Relaxed structures: Fm-3m Cu(111) on Fd-3m C(111)

7 cells of Cu(111) on 7 of C(111), with [1-32] along [2-31]; the film is strained by −0.3% and −0.3% in the plane and +0.2% along its normal. The learned potential PET-MAD placed the film on the substrate, for up to three pairs of terminations. DFT then relaxed up to 6 Å on each side of the interface, with the rest of the substrate held and the rest of the film rigid, and the same atoms of each slab alone.

The interface (C98Cu42H7), relaxed in r2SCAN+rVV10:
147
Lattice="-1.2582 6.5379 0 -5.0329 -4.3586 0 0 0 40.32" pbc="T T F"
H -5.031 -1.453 7.145
H -2.515 -1.453 7.145
H -3.773 0.726 7.145
H -1.257 0.726 7.145
H -5.031 2.905 7.145
H -2.515 2.905 7.145
H -1.257 5.085 7.145
C -5.032 -1.453 8.245
C -2.516 -1.453 8.245
C -3.774 0.726 8.245
C -1.258 0.726 8.245
C -5.032 2.905 8.245
C -2.516 2.905 8.245
C -1.258 5.085 8.245
C -5.032 -2.906 8.729
C -3.774 -0.727 8.729
C -1.258 -0.727 8.729
C -5.032 1.452 8.729
C -2.516 1.452 8.729
C -3.774 3.632 8.729
C -1.258 3.632 8.729
C -5.033 -2.906 10.271
C -3.775 -0.727 10.271
C -1.258 -0.727 10.271
C -5.033 1.453 10.271
C -2.516 1.453 10.271
C -3.775 3.632 10.271
C -1.258 3.632 10.271
C -3.774 -2.18 10.784
C -5.033 0 10.784
C -2.516 0 10.784
C -3.774 2.179 10.784
C -1.258 2.179 10.784
C -2.516 4.358 10.784
C -1.258 6.537 10.784
C -3.775 -2.179 12.321
C -5.033 0 12.321
C -2.517 0 12.321
C 0 0 12.321
C -3.775 2.179 12.321
C -1.258 2.179 12.321
C -2.517 4.359 12.321
C -5.033 -1.453 12.835
C -2.517 -1.453 12.835
C -3.775 0.726 12.835
C -1.258 0.726 12.835
C -5.033 2.906 12.835
C -2.517 2.906 12.835
C -1.258 5.085 12.835
C -5.033 -1.453 14.376
C -2.517 -1.453 14.376
C -3.775 0.726 14.376
C -1.258 0.726 14.376
C -5.033 2.906 14.376
C -2.517 2.906 14.376
C -1.258 5.085 14.376
C -5.033 -2.906 14.889
C -3.775 -0.726 14.889
C -1.258 -0.726 14.889
C -5.033 1.453 14.889
C -2.517 1.453 14.889
C -3.775 3.632 14.889
C -1.258 3.632 14.889
C -5.033 -2.906 16.43
C -3.775 -0.726 16.43
C -1.258 -0.726 16.43
C -5.033 1.453 16.43
C -2.517 1.453 16.43
C -3.775 3.632 16.43
C -1.258 3.632 16.43
C -3.775 -2.179 16.944
C -5.033 0 16.944
C -2.517 0 16.944
C 0 0 16.944
C -3.775 2.179 16.944
C -1.258 2.179 16.944
C -2.517 4.359 16.944
C -5.032 -4.358 18.491
C -3.776 -2.178 18.491
C -5.034 0.002 18.49
C -2.517 0 18.495
C -3.774 2.182 18.491
C -1.257 2.18 18.49
C -2.516 4.359 18.491
C -5.034 -1.45 18.991
C -2.518 -1.454 18.996
C -3.775 0.73 18.995
C -1.257 0.725 18.996
C -5.033 2.907 18.995
C -2.514 2.907 18.992
C -1.259 5.086 18.992
C -2.521 -1.455 20.584
C -5.038 -1.447 20.566
C -3.776 0.732 20.583
C -1.256 0.726 20.586
C -5.036 2.906 20.572
C -2.512 2.91 20.567
C -1.261 5.078 20.568
C -5.028 -2.895 21.042
C -3.78 -0.726 21.038
C -1.256 -0.73 21.041
C -5.046 1.454 21.041
C -2.518 1.46 21.041
C -3.773 3.623 21.043
C -1.259 3.632 21.026
Cu -1.964 -1.364 22.926
Cu -3.956 0.154 22.934
Cu -1.643 1.123 22.928
Cu -4.365 -2.331 22.961
Cu -5.9 1.699 22.956
Cu -3.589 2.716 22.953
Cu -1.261 3.602 23.054
Cu -3.417 -1.184 24.995
Cu -1.072 -0.229 24.992
Cu -5.386 0.382 25.042
Cu -3.069 1.323 24.993
Cu -0.73 2.248 25.042
Cu -5.035 2.874 25.026
Cu -2.702 3.819 25.039
Cu -2.512 -0.027 27.049
Cu -4.844 -0.962 27.072
Cu -0.176 0.903 27.072
Cu -4.485 1.532 27.072
Cu -2.158 2.462 27.072
Cu -4.134 4.024 27.073
Cu -1.795 4.961 27.07
Cu -4.311 -2.302 29.125
Cu -1.974 -1.368 29.125
Cu -3.951 0.188 29.125
Cu -1.615 1.122 29.125
Cu -5.928 1.745 29.125
Cu -3.592 2.679 29.125
Cu -1.255 3.613 29.125
Cu -3.408 -1.167 31.161
Cu -1.071 -0.233 31.161
Cu -5.385 0.389 31.161
Cu -3.048 1.323 31.161
Cu -0.711 2.257 31.161
Cu -5.025 2.88 31.161
Cu -2.688 3.814 31.161
Cu -5.205 -3.45 33.193
Cu -4.846 -0.959 33.193
Cu -2.509 -0.025 33.193
Cu -4.486 1.532 33.193
Cu -2.149 2.466 33.193
Cu -4.127 4.022 33.193
Cu -1.79 4.956 33.193

The slab of Fd-3m C(111) alone (C98H7), relaxed in r2SCAN+rVV10:
105
Lattice="-1.2582 6.5379 0 -5.0329 -4.3586 0 0 0 28" pbc="T T F"
H -5.031 -1.453 7.021
H -2.515 -1.453 7.021
H -3.773 0.726 7.021
H -1.257 0.726 7.021
H -5.031 2.905 7.021
H -2.515 2.905 7.021
H -1.257 5.085 7.021
C -5.032 -1.453 8.121
C -2.516 -1.453 8.121
C -3.774 0.726 8.121
C -1.258 0.726 8.121
C -5.032 2.905 8.121
C -2.516 2.905 8.121
C -1.258 5.085 8.121
C -5.032 -2.906 8.605
C -3.774 -0.727 8.605
C -1.258 -0.727 8.605
C -5.032 1.452 8.605
C -2.516 1.452 8.605
C -3.774 3.632 8.605
C -1.258 3.632 8.605
C -5.033 -2.906 10.147
C -3.775 -0.727 10.147
C -1.258 -0.727 10.147
C -5.033 1.453 10.147
C -2.516 1.453 10.147
C -3.775 3.632 10.147
C -1.258 3.632 10.147
C -3.774 -2.18 10.66
C -5.033 0 10.66
C -2.516 0 10.66
C -3.774 2.179 10.66
C -1.258 2.179 10.66
C -2.516 4.358 10.66
C -1.258 6.537 10.66
C -3.775 -2.179 12.197
C -5.033 0 12.197
C -2.517 0 12.197
C 0 0 12.197
C -3.775 2.179 12.197
C -1.258 2.179 12.197
C -2.517 4.359 12.197
C -5.033 -1.453 12.711
C -2.517 -1.453 12.711
C -3.775 0.726 12.711
C -1.258 0.726 12.711
C -5.033 2.906 12.711
C -2.517 2.906 12.711
C -1.258 5.085 12.711
C -5.033 -1.453 14.252
C -2.517 -1.453 14.252
C -3.775 0.726 14.252
C -1.258 0.726 14.252
C -5.033 2.906 14.252
C -2.517 2.906 14.252
C -1.258 5.085 14.252
C -5.033 -2.906 14.766
C -3.775 -0.726 14.766
C -1.258 -0.726 14.766
C -5.033 1.453 14.766
C -2.517 1.453 14.766
C -3.775 3.632 14.766
C -1.258 3.632 14.766
C -5.033 -2.906 16.307
C -3.775 -0.726 16.307
C -1.258 -0.726 16.307
C -5.033 1.453 16.307
C -2.517 1.453 16.307
C -3.775 3.632 16.307
C -1.258 3.632 16.307
C -3.775 -2.179 16.82
C -5.033 0 16.82
C -2.517 0 16.82
C 0 0 16.82
C -3.775 2.179 16.82
C -1.258 2.179 16.82
C -2.517 4.359 16.82
C -3.775 -2.182 18.378
C -5.033 -0.003 18.378
C -2.517 -0.003 18.375
C -3.775 2.177 18.377
C -1.259 2.177 18.377
C -2.516 4.357 18.377
C -1.258 6.536 18.379
C -5.034 -1.456 18.86
C -2.517 -1.455 18.859
C -3.774 0.724 18.858
C -1.259 0.725 18.859
C -5.032 2.903 18.86
C -2.517 2.904 18.859
C -1.258 5.083 18.86
C -5.034 -1.458 20.549
C -1.26 0.719 20.548
C -5.034 2.901 20.548
C -2.518 2.901 20.548
C -1.257 5.08 20.548
C -2.518 -1.46 20.551
C -3.774 0.722 20.551
C -5.035 -2.911 20.814
C -3.776 -0.731 20.815
C -1.259 -0.734 20.814
C -5.033 1.449 20.815
C -2.516 1.449 20.817
C -3.776 3.625 20.817
C -1.259 3.627 20.816

The strained slab of Fm-3m Cu(111) alone (Cu42), relaxed in r2SCAN+rVV10:
42
Lattice="-1.2582 6.5379 0 -5.0329 -4.3586 0 0 0 24" pbc="T T F"
Cu -4.332 -2.309 6.88
Cu -1.995 -1.375 6.88
Cu -3.973 0.182 6.879
Cu -1.636 1.116 6.88
Cu -5.95 1.738 6.879
Cu -3.613 2.672 6.879
Cu -1.276 3.607 6.879
Cu -3.429 -1.169 8.917
Cu -1.092 -0.234 8.917
Cu -5.406 0.388 8.917
Cu -3.069 1.322 8.917
Cu -0.733 2.256 8.917
Cu -5.047 2.879 8.917
Cu -2.71 3.813 8.917
Cu -4.859 -0.959 10.964
Cu -2.523 -0.025 10.964
Cu -0.186 0.909 10.964
Cu -4.5 1.532 10.964
Cu -2.163 2.466 10.964
Cu -4.141 4.022 10.964
Cu -1.804 4.956 10.964
Cu -4.324 -2.301 13.018
Cu -1.987 -1.367 13.018
Cu -3.964 0.19 13.018
Cu -1.627 1.124 13.018
Cu -5.941 1.746 13.018
Cu -3.605 2.68 13.018
Cu -1.268 3.614 13.018
Cu -3.42 -1.166 15.054
Cu -1.084 -0.232 15.054
Cu -5.398 0.391 15.054
Cu -3.061 1.325 15.054
Cu -0.724 2.259 15.054
Cu -5.038 2.881 15.054
Cu -2.701 3.815 15.054
Cu -4.858 -0.958 17.087
Cu -2.522 -0.024 17.087
Cu -0.185 0.91 17.087
Cu -4.499 1.533 17.087
Cu -2.162 2.467 17.087
Cu -4.139 4.024 17.087
Cu -1.803 4.957 17.087
